Relaxed structures from a DFT study of N on P's site next to O on P's site in InP (F-43m)

They can include metastable forms, forms that only their symmetry keeps from distorting, and reference structures, such as a clean host or a free molecule. Many lattices were held, and may come from another functional. Learned potentials proposed many of the starting structures, and made any amorphous part.

A supercell with the defect (32 In, 1 N, 1 O and 30 P atoms, net moment 1 μB), relaxed in HSE06:
64
Lattice="0 0 11.8134 0 11.8135 0 -11.8135 0 0" pbc="T T T"
In -8.843 8.878 0.006
In -5.787 0.115 0.176
In -0.057 5.846 0.203
In -3.178 2.731 0.265
N -4.511 1.394 1.494
P -10.402 1.545 1.464
P -7.328 4.37 1.479
P -4.364 7.313 1.469
P -10.318 7.399 1.521
P -7.358 10.363 1.499
P -1.54 10.389 1.474
O -1.165 4.725 1.731
In -3.144 0.159 2.768
In -5.748 2.761 2.768
In -0.106 3.146 2.831
In -2.757 5.792 2.827
In -8.893 0.038 2.946
In -5.871 8.829 2.946
In -8.81 5.886 2.962
In -0.023 8.911 2.957
P -1.538 1.544 4.287
P -4.362 4.366 4.282
P -7.341 1.486 4.372
P -10.351 4.443 4.404
P -7.355 7.376 4.443
P -1.462 7.363 4.398
P -10.343 10.362 4.438
P -4.419 10.377 4.373
In -0.045 0.055 5.853
In -8.856 2.951 5.867
In -2.958 2.952 5.876
In -11.804 5.918 5.911
In -5.851 5.859 5.853
In -8.859 8.866 5.91
In -2.955 8.862 5.865
In -5.918 11.804 5.882
P -10.356 1.497 7.388
P -4.433 1.472 7.363
P -7.384 4.429 7.372
P -1.483 4.423 7.373
P -10.335 7.385 7.4
P -4.411 7.364 7.387
P -7.381 10.34 7.39
P -1.481 10.339 7.372
In -8.858 0.007 8.878
In -2.966 0.003 8.864
In -5.914 2.939 8.86
In -0.051 2.956 8.9
In -8.885 5.895 8.891
In -2.954 5.858 8.9
In -0.014 8.84 8.891
In -5.901 8.868 8.875
P -7.378 7.375 10.349
P -7.339 1.455 10.387
P -1.56 1.502 10.404
P -4.409 4.344 10.399
P -10.403 4.432 10.41
P -1.47 7.315 10.41
P -10.347 10.341 10.353
P -4.445 10.38 10.385
In -0.035 0.017 11.807
In -8.852 2.953 11.801
In -5.893 5.875 11.802
In -2.961 8.86 11.801

A supercell with the defect (32 In, 1 N, 1 O and 30 P atoms, net moment 1 μB), relaxed in PBEsol:
64
Lattice="0 0 11.8134 0 11.8135 0 -11.8135 0 0" pbc="T T T"
In -8.848 8.87 0.018
In -5.723 0.173 0.197
In -0.12 5.773 0.19
In -3.043 2.851 0.301
P -10.387 1.528 1.464
N -4.416 1.486 1.497
P -7.327 4.376 1.482
P -4.379 7.329 1.471
P -10.358 7.364 1.501
P -7.337 10.386 1.482
P -1.535 10.394 1.476
O -1.422 4.452 1.557
In -3.128 0.172 2.779
In -5.734 2.781 2.774
In -0.131 3.091 2.819
In -2.808 5.766 2.815
In -8.879 0.029 2.947
In -5.883 8.842 2.949
In -0.026 8.898 2.949
In -8.825 5.886 2.954
P -1.539 1.53 4.321
P -4.38 4.371 4.311
P -7.333 1.492 4.366
P -10.379 4.433 4.381
P -1.478 7.342 4.373
P -7.365 7.375 4.438
P -10.343 10.353 4.43
P -4.42 10.387 4.372
In -5.915 0.003 5.887
In -0.034 0.041 5.862
In -8.858 2.952 5.858
In -2.96 2.961 5.893
In -5.863 5.869 5.866
In -0.002 5.916 5.901
In -8.86 8.867 5.909
In -2.955 8.861 5.858
P -10.344 1.491 7.387
P -4.428 1.478 7.379
P -7.385 4.427 7.38
P -1.482 4.43 7.383
P -10.338 7.38 7.391
P -4.42 7.379 7.389
P -7.378 10.345 7.389
P -1.483 10.34 7.379
In -8.842 0.011 8.886
In -2.957 0.016 8.884
In -5.897 2.95 8.884
In -0.034 2.956 8.893
In -8.887 5.897 8.891
In -2.955 5.881 8.9
In -0.009 8.838 8.887
In -5.901 8.887 8.888
P -7.382 7.381 10.346
P -10.337 10.336 10.35
P -7.32 1.459 10.403
P -1.537 1.523 10.424
P -10.396 4.428 10.405
P -4.381 4.363 10.425
P -1.466 7.322 10.409
P -4.437 10.396 10.4
In -0.019 0.008 11.803
In -8.847 2.955 11.804
In -5.899 5.89 11.803
In -2.956 8.864 11.806

A supercell with the defect (32 In, 1 N, 1 O and 30 P atoms, net moment 1 μB), relaxed in RPBE:
64
Lattice="0 0 11.8134 0 11.8135 0 -11.8135 0 0" pbc="T T T"
In -8.847 8.871 0.019
In -5.72 0.176 0.193
In -0.117 5.775 0.175
In -3.015 2.88 0.324
P -10.383 1.523 1.463
N -4.41 1.492 1.502
P -7.327 4.378 1.484
O -1.448 4.426 1.536
P -4.385 7.334 1.469
P -10.359 7.362 1.495
P -7.336 10.388 1.477
P -1.533 10.393 1.478
In -3.125 0.163 2.787
In -5.744 2.783 2.781
In -0.127 3.075 2.822
In -2.827 5.772 2.818
In -8.879 0.026 2.946
In -5.889 8.843 2.948
In -0.027 8.896 2.945
In -8.828 5.886 2.951
P -1.537 1.522 4.327
P -4.389 4.372 4.317
P -7.336 1.491 4.37
P -10.381 4.43 4.379
P -1.482 7.34 4.37
P -7.369 7.375 4.438
P -10.344 10.349 4.429
P -4.42 10.383 4.375
In -5.913 0.003 5.89
In -0.034 0.039 5.863
In -8.86 2.953 5.858
In -2.958 2.963 5.894
In -5.866 5.869 5.868
In -0.004 5.916 5.899
In -8.86 8.868 5.91
In -2.955 8.861 5.858
P -10.342 1.488 7.387
P -4.426 1.479 7.38
P -7.384 4.426 7.382
P -1.48 4.431 7.385
P -10.339 7.38 7.389
P -4.42 7.379 7.388
P -7.377 10.345 7.39
P -1.484 10.341 7.38
In -8.839 0.013 8.887
In -2.95 0.023 8.889
In -5.893 2.954 8.886
In -0.033 2.95 8.892
In -8.887 5.898 8.888
In -2.96 5.881 8.899
In -0.01 8.841 8.884
In -5.895 8.888 8.887
P -7.382 7.382 10.343
P -10.336 10.336 10.347
P -7.318 1.459 10.402
P -1.538 1.534 10.432
P -10.392 4.427 10.399
P -4.371 4.36 10.431
P -1.466 7.324 10.403
P -4.436 10.398 10.398
In -0.019 0.007 11.8
In -8.845 2.956 11.804
In -5.9 5.889 11.797
In -2.955 8.865 11.804

A supercell with the defect (32 In, 1 N, 1 O and 30 P atoms, net moment 1 μB), relaxed in r2SCAN:
64
Lattice="0 0 11.8134 0 11.8135 0 -11.8135 0 0" pbc="T T T"
In -8.844 8.876 0.006
In -5.78 0.123 0.176
In -0.06 5.84 0.197
In -3.148 2.758 0.282
N -4.501 1.404 1.495
P -10.401 1.544 1.464
P -7.329 4.369 1.48
P -4.364 7.317 1.468
P -10.322 7.396 1.519
P -7.356 10.365 1.496
P -1.54 10.391 1.475
O -1.19 4.699 1.706
In -3.144 0.16 2.772
In -5.751 2.761 2.771
In -0.109 3.141 2.829
In -2.763 5.79 2.822
In -8.893 0.037 2.945
In -5.873 8.83 2.946
In -8.812 5.885 2.96
In -0.027 8.91 2.955
P -1.541 1.546 4.291
P -4.364 4.365 4.283
P -7.341 1.485 4.375
P -10.354 4.44 4.404
P -7.355 7.373 4.441
P -1.467 7.36 4.396
P -10.345 10.361 4.436
P -4.419 10.377 4.376
In -0.045 0.057 5.851
In -8.856 2.949 5.87
In -2.962 2.955 5.883
In -11.807 5.917 5.909
In -5.85 5.858 5.851
In -8.861 8.864 5.903
In -2.957 8.862 5.867
In -5.919 11.804 5.885
P -10.355 1.494 7.39
P -4.433 1.471 7.367
P -7.381 4.428 7.372
P -1.484 4.425 7.376
P -10.335 7.384 7.396
P -4.414 7.365 7.388
P -7.382 10.337 7.388
P -1.48 10.341 7.372
In -8.855 0.005 8.876
In -2.964 0.004 8.869
In -5.909 2.942 8.866
In -0.051 2.955 8.9
In -8.884 5.895 8.887
In -2.956 5.862 8.903
In -0.012 8.841 8.887
In -5.904 8.869 8.876
P -7.379 7.373 10.349
P -7.338 1.455 10.388
P -1.557 1.506 10.409
P -4.403 4.346 10.406
P -10.401 4.431 10.407
P -1.468 7.318 10.409
P -10.345 10.339 10.352
P -4.445 10.38 10.386
In -0.03 0.015 11.804
In -8.853 2.953 11.801
In -5.895 5.879 11.802
In -2.958 8.863 11.8
